Relaxed structures: Al4TiO8

In Al4TiO8, one Al atom in 12 (4-fold site) was replaced by Zn, Ge or Pb. All runs used one cell of 39 atoms, in which the atoms and the lattice relaxed.

Al4TiO8 (C2/m), relaxed in r2SCAN:
{"group": "C2/m", "cell": {"a": 11.723, "b": 2.935, "c": 9.248, "beta": 123.82}, "sites": [["Al", "4i", 0.0369, 0.5, 0.7108], ["Al", "4i", 0.238, 0, 0.6323], ["O", "4i", 0.061, 0.5, 0.9166], ["O", "4i", 0.1048, 0, 0.6845], ["O", "4i", 0.1436, 0.5, 0.4565], ["O", "4i", 0.1702, 0, 0.226], ["Ti", "2a", 0, 0, 0]]}

Al4TiO8 (C2/m), relaxed in PBEsol:
{"group": "C2/m", "cell": {"a": 11.751, "b": 2.937, "c": 9.252, "beta": 123.75}, "sites": [["Al", "4i", 0.0363, 0.5, 0.7106], ["Al", "4i", 0.2383, 0, 0.6326], ["O", "4i", 0.0609, 0.5, 0.9174], ["O", "4i", 0.1051, 0, 0.685], ["O", "4i", 0.1441, 0.5, 0.4572], ["O", "4i", 0.1695, 0, 0.2254], ["Ti", "2a", 0, 0, 0]]}

Al4TiO8 (C2/m), relaxed in r2SCAN+rVV10:
{"group": "C2/m", "cell": {"a": 11.682, "b": 2.932, "c": 9.238, "beta": 123.88}, "sites": [["Al", "4i", 0.0378, 0.5, 0.7118], ["Al", "4i", 0.238, 0, 0.6317], ["O", "4i", 0.0625, 0.5, 0.918], ["O", "4i", 0.1053, 0, 0.6849], ["O", "4i", 0.1433, 0.5, 0.4562], ["O", "4i", 0.1698, 0, 0.2264], ["Ti", "2a", 0, 0, 0]]}

Al4TiO8 (C2/m), relaxed in HISS:
{"group": "C2/m", "cell": {"a": 11.676, "b": 2.922, "c": 9.187, "beta": 123.8}, "sites": [["Al", "4i", 0.0365, 0.5, 0.71], ["Al", "4i", 0.2383, 0, 0.6329], ["O", "4i", 0.0592, 0.5, 0.9155], ["O", "4i", 0.1043, 0, 0.6844], ["O", "4i", 0.1439, 0.5, 0.4569], ["O", "4i", 0.17, 0, 0.225], ["Ti", "2a", 0, 0, 0]]}

Zn substituting for Al (4-fold site) in Al4TiO8 (C2/m), 1 in 12, spin-polarized, relaxed in r2SCAN:
39
Lattice="-5.8997 -4.4145 0.004 -5.8997 4.4145 0.004 -0.7165 -4.4145 -7.7116" pbc="T T T"
Ti -12.469 -4.414 -7.693
O -7.701 -4.414 -7.175
O -7.727 -7.343 -7.052
O -7.727 -1.486 -7.052
O -5.801 -5.862 -5.95
O -5.801 -2.966 -5.95
O -5.783 0 -5.949
Zn -8.613 -4.414 -5.473
Al -2.647 -2.948 -5.487
Al -8.547 -1.467 -5.483
O -3.591 -4.414 -5.287
O -9.589 -2.82 -5.267
O -3.689 -1.595 -5.272
Al -5.424 -4.414 -4.824
Al -11.348 -2.939 -4.845
Al -5.448 -1.476 -4.849
O -1.384 -2.942 -4.196
O -7.283 -1.473 -4.192
O -7.217 -4.414 -4.107
O -5.232 -2.945 -3.487
O -11.131 -1.47 -3.483
O -5.238 0 -3.507
Al -7.089 0 -2.85
Al -7.08 -2.968 -2.829
Al -1.181 -1.446 -2.833
O -8.918 -2.943 -2.437
O -3.019 -1.471 -2.441
O -8.919 0 -2.437
Al -3.949 0 -2.251
Al -3.95 -2.941 -2.234
Al -9.849 -1.474 -2.23
O -6.743 -1.476 -1.752
O -6.743 1.476 -1.752
O -6.748 -4.414 -1.686
O -4.733 -2.946 -0.651
O -4.728 0 -0.666
O -4.733 2.946 -0.651
Ti -5.912 -1.462 -0.039
Ti -5.912 1.462 -0.039

Zn substituting for Al (4-fold site) in Al4TiO8 (C2/m), 1 in 12, spin-polarized, relaxed in PBEsol:
39
Lattice="-5.9174 -4.4151 -0.0047 -5.9174 4.4151 -0.0047 -0.7301 -4.4151 -7.7147" pbc="T T T"
O -7.738 -4.415 -7.198
O -7.758 -7.352 -7.07
O -7.758 -1.478 -7.07
O -5.833 -5.867 -5.971
O -5.833 -2.963 -5.971
O -5.812 0 -5.966
Zn -8.621 -4.415 -5.483
Al -2.66 -2.946 -5.488
Al -8.578 -1.469 -5.493
O -3.611 -4.415 -5.293
O -9.62 -2.834 -5.285
O -3.703 -1.581 -5.28
Al -11.389 -2.936 -4.87
Al -5.472 -1.48 -4.866
Al -5.452 -4.415 -4.849
O -1.394 -2.942 -4.193
O -7.312 -1.473 -4.198
O -7.244 -4.415 -4.115
O -5.254 -2.943 -3.504
O -11.171 -1.472 -3.509
O -5.263 0 -3.522
Al -7.112 0 -2.852
Al -7.106 -2.962 -2.84
Al -1.189 -1.453 -2.836
O -8.948 -2.943 -2.447
O -3.03 -1.472 -2.443
O -8.948 0 -2.446
Al -3.973 0 -2.262
Al -3.973 -2.941 -2.242
Al -9.891 -1.474 -2.247
O -6.76 -1.477 -1.755
O -6.76 1.477 -1.755
O -6.77 -4.415 -1.698
O -4.759 -2.948 -0.654
O -4.748 0 -0.669
O -4.759 2.948 -0.654
Ti -5.919 -1.459 -0.024
Ti -11.799 0 -0.01
Ti -5.919 1.459 -0.024

Zn substituting for Al (4-fold site) in Al4TiO8 (C2/m), 1 in 12, spin-polarized, relaxed in r2SCAN+rVV10:
39
Lattice="-5.8792 -4.4088 0.0128 -5.8792 4.4088 0.0128 -0.7025 -4.4088 -7.6946" pbc="T T T"
Ti -12.415 -4.409 -7.66
O -7.676 -4.409 -7.161
O -7.7 -7.335 -7.036
O -7.7 -1.482 -7.036
O -5.778 -5.855 -5.927
O -5.778 -2.962 -5.927
O -5.76 0 -5.924
Zn -8.577 -4.409 -5.46
Al -2.635 -2.944 -5.479
Al -8.514 -1.465 -5.466
O -3.575 -4.409 -5.274
O -3.671 -1.59 -5.256
O -9.55 -2.819 -5.243
Al -5.4 -4.409 -4.804
Al -11.304 -2.935 -4.814
Al -5.424 -1.474 -4.827
O -1.376 -2.938 -4.187
O -7.255 -1.471 -4.175
O -7.19 -4.409 -4.091
O -5.206 -2.941 -3.471
O -11.085 -1.468 -3.458
O -5.212 0 -3.49
Al -7.051 -2.963 -2.817
Al -1.172 -1.446 -2.83
Al -7.058 0 -2.836
O -8.88 -2.939 -2.415
O -3 -1.47 -2.428
O -8.88 0 -2.417
Al -3.929 -2.937 -2.215
Al -9.808 -1.472 -2.202
Al -3.928 0 -2.232
O -6.716 -4.409 -1.678
O -6.709 -1.474 -1.743
O -6.709 1.474 -1.743
O -4.707 -2.942 -0.631
O -4.701 0 -0.645
O -4.707 2.942 -0.631
Ti -5.89 -1.459 -0.026
Ti -5.89 1.459 -0.026

Zn substituting for Al (4-fold site) in Al4TiO8 (C2/m), 1 in 12, spin-polarized, relaxed in HSE06:
39
Lattice="-5.9009 -4.41 -0.0058 -5.9009 4.41 -0.0058 -0.7295 -4.41 -7.7068" pbc="T T T"
Ti -12.482 -4.41 -7.705
O -7.692 -4.41 -7.173
O -7.724 -7.329 -7.052
O -7.724 -1.491 -7.052
O -5.812 -5.846 -5.957
O -5.812 -2.974 -5.957
O -5.797 0 -5.96
Zn -8.638 -4.41 -5.473
Al -2.653 -2.942 -5.482
Al -8.554 -1.468 -5.488
O -3.597 -4.41 -5.293
O -9.606 -2.806 -5.286
O -3.705 -1.605 -5.281
Al -11.354 -2.942 -4.862
Al -5.453 -1.468 -4.856
Al -5.426 -4.41 -4.808
O -1.386 -2.937 -4.194
O -7.287 -1.473 -4.2
O -7.215 -4.41 -4.111
O -5.237 -2.942 -3.493
O -11.138 -1.468 -3.499
O -5.245 0 -3.515
Al -7.097 0 -2.866
Al -7.084 -2.973 -2.834
Al -1.183 -1.437 -2.828
O -8.927 0 -2.45
O -8.925 -2.941 -2.446
O -3.024 -1.469 -2.44
Al -3.956 0 -2.259
Al -3.956 -2.936 -2.241
Al -9.857 -1.474 -2.246
O -6.752 -1.473 -1.761
O -6.752 1.473 -1.761
O -6.752 -4.41 -1.683
O -4.746 -2.94 -0.661
O -4.745 0 -0.681
O -4.746 2.94 -0.661
Ti -5.929 -1.46 -0.073
Ti -5.929 1.46 -0.073

Zn substituting for Al (4-fold site) in Al4TiO8 (C2/m), 1 in 12, spin-polarized, relaxed in HISS:
39
Lattice="-5.8783 -4.3949 -0.0074 -5.8783 4.3949 -0.0074 -0.7288 -4.3949 -7.6755" pbc="T T T"
Ti -12.437 -4.395 -7.677
O -7.664 -4.395 -7.142
O -7.693 -7.305 -7.021
O -7.693 -1.485 -7.021
O -5.788 -5.824 -5.934
O -5.788 -2.966 -5.934
O -5.775 0 -5.938
Zn -8.606 -4.395 -5.452
Al -2.647 -2.931 -5.459
Al -8.525 -1.464 -5.466
O -3.585 -4.395 -5.269
O -9.568 -2.798 -5.263
O -3.69 -1.597 -5.255
Al -5.402 -4.395 -4.78
Al -11.307 -2.937 -4.843
Al -5.429 -1.458 -4.836
O -1.38 -2.927 -4.181
O -7.258 -1.468 -4.188
O -7.184 -4.395 -4.1
O -5.216 -2.932 -3.479
O -11.094 -1.463 -3.486
O -5.226 0 -3.5
Al -7.072 0 -2.858
Al -7.058 -2.964 -2.825
Al -1.18 -1.431 -2.818
O -8.892 -2.932 -2.441
O -3.014 -1.463 -2.434
O -8.895 0 -2.447
Al -3.939 0 -2.251
Al -3.939 -2.925 -2.232
Al -9.817 -1.469 -2.239
O -6.73 -1.469 -1.757
O -6.73 1.469 -1.757
O -6.726 -4.395 -1.678
O -4.734 -2.928 -0.664
O -4.736 0 -0.685
O -4.734 2.928 -0.664
Ti -5.915 -1.452 -0.078
Ti -5.915 1.452 -0.078

Ge substituting for Al (4-fold site) in Al4TiO8 (C2/m), 1 in 12, spin-polarized, relaxed in r2SCAN:
39
Lattice="-5.8949 -4.392 0.0281 -5.8949 4.392 0.0281 -0.6845 -4.392 -7.7172" pbc="T T T"
Ti -0.693 -4.392 -7.716
O -7.782 -4.392 -7.051
O -7.762 -7.296 -7.023
O -7.762 -1.488 -7.023
O -5.737 -5.858 -5.929
O -5.737 -2.926 -5.929
O -5.743 0 -5.924
Ge -8.512 -4.392 -5.489
Al -2.615 -2.945 -5.487
Al -8.51 -1.447 -5.459
O -3.56 -4.392 -5.253
O -3.567 -1.458 -5.264
O -9.462 -2.934 -5.236
Al -5.379 -4.392 -4.861
Al -11.353 -2.933 -4.802
Al -5.459 -1.459 -4.83
O -7.277 -4.392 -4.189
O -1.381 -2.919 -4.185
O -7.276 -1.473 -4.157
O -5.219 -2.929 -3.5
O -11.114 -1.463 -3.472
O -5.221 0 -3.487
Al -7.073 -2.91 -2.773
Al -1.178 -1.482 -2.801
Al -7.07 0 -2.774
O -3.018 -1.456 -2.458
O -8.913 -2.936 -2.43
O -8.907 0 -2.425
Al -3.94 -2.928 -2.224
Al -9.835 -1.464 -2.196
Al -3.961 0 -2.185
O -6.733 -4.392 -1.742
O -6.735 -1.461 -1.707
O -6.735 1.461 -1.707
O -4.686 -2.913 -0.645
O -4.738 0 -0.617
O -4.686 2.913 -0.645
Ti -5.843 -1.535 0.017
Ti -5.843 1.535 0.017

Ge substituting for Al (4-fold site) in Al4TiO8 (C2/m), 1 in 12, spin-polarized, relaxed in PBEsol:
39
Lattice="-5.9106 -4.3942 0.0229 -5.9106 4.3942 0.0229 -0.6931 -4.3942 -7.7245" pbc="T T T"
Ti -0.701 -4.394 -7.723
O -7.807 -4.394 -7.074
O -7.78 -7.31 -7.044
O -7.78 -1.478 -7.044
O -5.764 -5.86 -5.942
O -5.764 -2.929 -5.942
O -5.767 0 -5.941
Ge -8.533 -4.394 -5.501
Al -2.618 -2.949 -5.495
Al -8.528 -1.445 -5.472
O -3.576 -4.394 -5.263
O -9.495 -2.932 -5.254
O -3.584 -1.463 -5.277
Al -5.4 -4.394 -4.87
Al -11.388 -2.934 -4.819
Al -5.478 -1.461 -4.842
O -7.298 -4.394 -4.189
O -1.387 -2.922 -4.184
O -7.297 -1.472 -4.161
O -5.239 -2.931 -3.511
O -11.149 -1.463 -3.488
O -5.238 0 -3.501
Al -7.093 -2.91 -2.778
Al -1.182 -1.484 -2.801
Al -7.091 0 -2.783
O -3.027 -1.458 -2.46
O -8.938 -2.936 -2.437
O -8.931 0 -2.434
Al -3.959 -2.931 -2.228
Al -9.87 -1.464 -2.205
Al -3.978 0 -2.191
O -6.749 -4.394 -1.741
O -6.75 -1.46 -1.709
O -6.75 1.46 -1.709
O -4.708 -2.924 -0.643
O -4.749 0 -0.615
O -4.708 2.924 -0.643
Ti -5.859 -1.53 0.012
Ti -5.859 1.53 0.012

Ge substituting for Al (4-fold site) in Al4TiO8 (C2/m), 1 in 12, spin-polarized, relaxed in r2SCAN+rVV10:
39
Lattice="-5.8713 -4.3877 0.0376 -5.8713 4.3877 0.0376 -0.6692 -4.3877 -7.7016" pbc="T T T"
Ti -0.678 -4.388 -7.701
O -7.731 -7.288 -7.01
O -7.751 -4.388 -7.038
O -7.731 -1.487 -7.01
O -5.714 -5.851 -5.903
O -5.714 -2.924 -5.903
O -5.717 0 -5.9
Ge -8.475 -4.388 -5.474
Al -2.601 -2.943 -5.482
Al -8.472 -1.445 -5.444
O -3.55 -1.457 -5.251
O -3.542 -4.388 -5.24
O -9.422 -2.931 -5.214
Al -5.353 -4.388 -4.837
Al -11.301 -2.93 -4.771
Al -5.429 -1.458 -4.808
O -7.244 -4.388 -4.171
O -1.372 -2.916 -4.177
O -7.243 -1.471 -4.139
O -5.19 -2.926 -3.482
O -5.191 0 -3.47
O -11.061 -1.462 -3.444
Al -7.037 -2.907 -2.761
Al -1.165 -1.481 -2.799
Al -7.035 0 -2.763
O -8.869 -2.933 -2.409
O -2.997 -1.455 -2.447
O -8.863 0 -2.404
Al -3.915 -2.925 -2.204
Al -9.786 -1.462 -2.166
Al -3.935 0 -2.165
O -6.695 -4.388 -1.732
O -6.697 -1.459 -1.697
O -6.697 1.459 -1.697
O -4.654 -2.91 -0.624
O -4.706 0 -0.595
O -4.654 2.91 -0.624
Ti -5.819 -1.533 0.026
Ti -5.819 1.533 0.026

Pb substituting for Al (4-fold site) in Al4TiO8 (C2/m), 1 in 12, spin-polarized, relaxed in r2SCAN:
39
Lattice="-5.912 -4.4636 0.0699 -5.912 4.4636 0.0699 -0.6318 -4.4636 -7.7552" pbc="T T T"
Ti -6.549 0 -7.656
O -7.614 -4.464 -7.491
O -7.656 -7.454 -7.008
O -7.656 -1.473 -7.008
O -5.88 -5.888 -5.901
O -5.88 -3.04 -5.901
O -5.649 0 -5.902
Pb -8.685 -4.464 -5.652
Al -2.58 -3.051 -5.508
Al -8.492 -1.413 -5.438
O -3.57 -4.464 -5.298
O -3.722 -1.798 -5.192
O -9.634 -2.666 -5.122
Al -5.412 -4.464 -4.782
Al -5.48 -1.534 -4.794
Al -11.392 -2.929 -4.724
O -1.344 -3.001 -4.211
O -7.256 -1.463 -4.141
O -7.22 -4.464 -3.986
O -5.187 0 -3.459
O -5.223 -3.009 -3.439
O -11.135 -1.455 -3.369
Al -1.145 -1.463 -2.804
Al -7.057 -3.001 -2.734
Al -7.041 0 -2.744
O -2.99 -1.499 -2.401
O -8.902 -2.964 -2.331
O -8.892 0 -2.336
Al -3.921 -2.983 -2.194
Al -3.897 0 -2.204
Al -9.833 -1.481 -2.124
O -6.662 -1.52 -1.721
O -6.662 1.52 -1.721
O -6.733 -4.464 -1.6
O -4.699 -2.991 -0.59
O -4.625 0 -0.588
O -4.699 2.991 -0.59
Ti -5.796 -1.488 0.02
Ti -5.796 1.488 0.02

Pb substituting for Al (4-fold site) in Al4TiO8 (C2/m), 1 in 12, spin-polarized, relaxed in PBEsol:
39
Lattice="-5.9318 -4.4632 0.0514 -5.9318 4.4632 0.0514 -0.6584 -4.4632 -7.7687" pbc="T T T"
Ti -6.587 0 -7.689
O -7.674 -4.463 -7.524
O -7.692 -7.451 -7.047
O -7.692 -1.476 -7.047
O -5.924 -5.884 -5.933
O -5.924 -3.042 -5.933
O -5.7 0 -5.935
Pb -8.69 -4.463 -5.652
Al -2.595 -3.048 -5.523
Al -8.527 -1.416 -5.472
O -3.595 -4.463 -5.318
O -9.688 -2.667 -5.183
O -3.757 -1.796 -5.235
Al -5.436 -4.463 -4.809
Al -11.448 -2.933 -4.775
Al -5.516 -1.53 -4.826
O -1.364 -2.996 -4.211
O -7.296 -1.467 -4.159
O -7.238 -4.463 -3.995
O -5.25 -3.003 -3.468
O -5.219 0 -3.491
O -11.182 -1.46 -3.416
Al -1.154 -1.465 -2.801
Al -7.076 0 -2.766
Al -7.086 -2.998 -2.749
O -8.939 -2.967 -2.364
O -3.007 -1.497 -2.416
O -8.932 0 -2.368
Al -3.949 -2.98 -2.216
Al -9.881 -1.483 -2.165
Al -3.931 0 -2.224
O -6.69 -1.516 -1.736
O -6.69 1.516 -1.736
O -6.76 -4.463 -1.613
O -4.729 -2.988 -0.607
O -4.656 0 -0.601
O -4.729 2.988 -0.607
Ti -5.823 -1.488 0.004
Ti -5.823 1.488 0.004

Pb substituting for Al (4-fold site) in Al4TiO8 (C2/m), 1 in 12, spin-polarized, relaxed in r2SCAN+rVV10:
39
Lattice="-5.8815 -4.4591 0.0953 -5.8815 4.4591 0.0953 -0.5951 -4.4591 -7.7328" pbc="T T T"
Ti -0.613 -4.459 -7.707
O -7.536 -4.459 -7.463
O -7.601 -7.448 -6.971
O -7.601 -1.47 -6.971
O -5.832 -5.889 -5.856
O -5.832 -3.03 -5.856
O -5.588 0 -5.857
Pb -8.667 -4.459 -5.663
Al -2.551 -3.048 -5.494
Al -8.433 -1.411 -5.399
O -3.543 -4.459 -5.285
O -3.675 -1.794 -5.133
O -9.556 -2.665 -5.037
Al -5.377 -4.459 -4.745
Al -5.43 -1.532 -4.745
Al -11.311 -2.927 -4.649
O -1.321 -3.002 -4.195
O -7.203 -1.457 -4.1
O -7.196 -4.459 -3.973
O -5.184 -3.012 -3.405
O -5.14 0 -3.419
O -11.065 -1.447 -3.31
Al -1.133 -1.462 -2.811
Al -7.014 -2.998 -2.716
Al -6.987 0 -2.708
O -2.959 -1.502 -2.367
O -8.841 -2.957 -2.272
O -8.827 0 -2.285
Al -3.887 -2.983 -2.156
Al -3.853 0 -2.166
Al -9.769 -1.477 -2.061
O -6.603 -1.524 -1.695
O -6.603 1.524 -1.695
O -6.683 -4.459 -1.583
O -4.655 -2.994 -0.548
O -4.572 0 -0.545
O -4.655 2.994 -0.548
Ti -5.753 -1.488 0.044
Ti -5.753 1.488 0.044

Pb substituting for Al (4-fold site) in Al4TiO8 (C2/m), 1 in 12, spin-polarized, relaxed in HSE06:
39
Lattice="-5.9153 -4.4566 0.0534 -5.9153 4.4566 0.0534 -0.6537 -4.4566 -7.7431" pbc="T T T"
Ti -6.564 0 -7.663
O -7.637 -4.457 -7.474
O -7.665 -7.441 -7.015
O -7.665 -1.472 -7.015
O -5.899 -5.877 -5.914
O -5.899 -3.037 -5.914
O -5.676 0 -5.915
Pb -8.678 -4.457 -5.625
Al -2.591 -3.045 -5.503
Al -8.506 -1.411 -5.45
O -3.582 -4.457 -5.307
O -9.653 -2.666 -5.162
O -3.738 -1.791 -5.216
Al -5.423 -4.457 -4.794
Al -11.413 -2.924 -4.756
Al -5.498 -1.532 -4.81
O -1.358 -2.995 -4.203
O -7.273 -1.462 -4.15
O -7.222 -4.457 -3.984
O -5.234 -3 -3.452
O -5.2 0 -3.475
O -11.149 -1.456 -3.399
Al -1.148 -1.46 -2.79
Al -7.054 0 -2.756
Al -7.064 -2.996 -2.736
O -8.918 -2.962 -2.354
O -3.003 -1.494 -2.407
O -8.91 0 -2.357
Al -3.935 -2.976 -2.208
Al -9.85 -1.481 -2.155
Al -3.916 0 -2.215
O -6.676 -1.514 -1.728
O -6.676 1.514 -1.728
O -6.742 -4.457 -1.603
O -4.718 -2.982 -0.608
O -4.647 0 -0.603
O -4.718 2.982 -0.608
Ti -5.809 -1.484 0.007
Ti -5.809 1.484 0.007

Pb substituting for Al (4-fold site) in Al4TiO8 (C2/m), 1 in 12, spin-polarized, relaxed in HISS:
39
Lattice="-5.8906 -4.442 0.0574 -5.8906 4.442 0.0574 -0.6454 -4.442 -7.7045" pbc="T T T"
Ti -6.524 0 -7.624
O -7.59 -4.442 -7.416
O -7.624 -7.415 -6.972
O -7.624 -1.469 -6.972
O -5.865 -5.859 -5.882
O -5.865 -3.025 -5.882
O -5.645 0 -5.883
Pb -8.654 -4.442 -5.593
Al -2.579 -3.035 -5.475
Al -8.47 -1.407 -5.418
O -3.563 -4.442 -5.278
O -3.713 -1.781 -5.176
O -9.604 -2.661 -5.118
Al -5.397 -4.442 -4.769
Al -5.469 -1.53 -4.78
Al -11.36 -2.912 -4.723
O -1.348 -2.986 -4.185
O -7.238 -1.456 -4.127
O -7.199 -4.442 -3.971
O -5.174 0 -3.452
O -5.212 -2.993 -3.429
O -11.103 -1.449 -3.372
Al -1.144 -1.455 -2.778
Al -7.035 -2.987 -2.721
Al -7.021 0 -2.739
O -2.989 -1.49 -2.394
O -8.88 -2.952 -2.337
O -8.87 0 -2.342
Al -3.914 -2.967 -2.195
Al -3.894 0 -2.199
Al -9.805 -1.475 -2.137
O -6.648 -1.51 -1.714
O -6.648 1.51 -1.714
O -6.714 -4.442 -1.593
O -4.701 -2.976 -0.604
O -4.633 0 -0.6
O -4.701 2.976 -0.604
Ti -5.79 -1.479 0.011
Ti -5.79 1.479 0.011
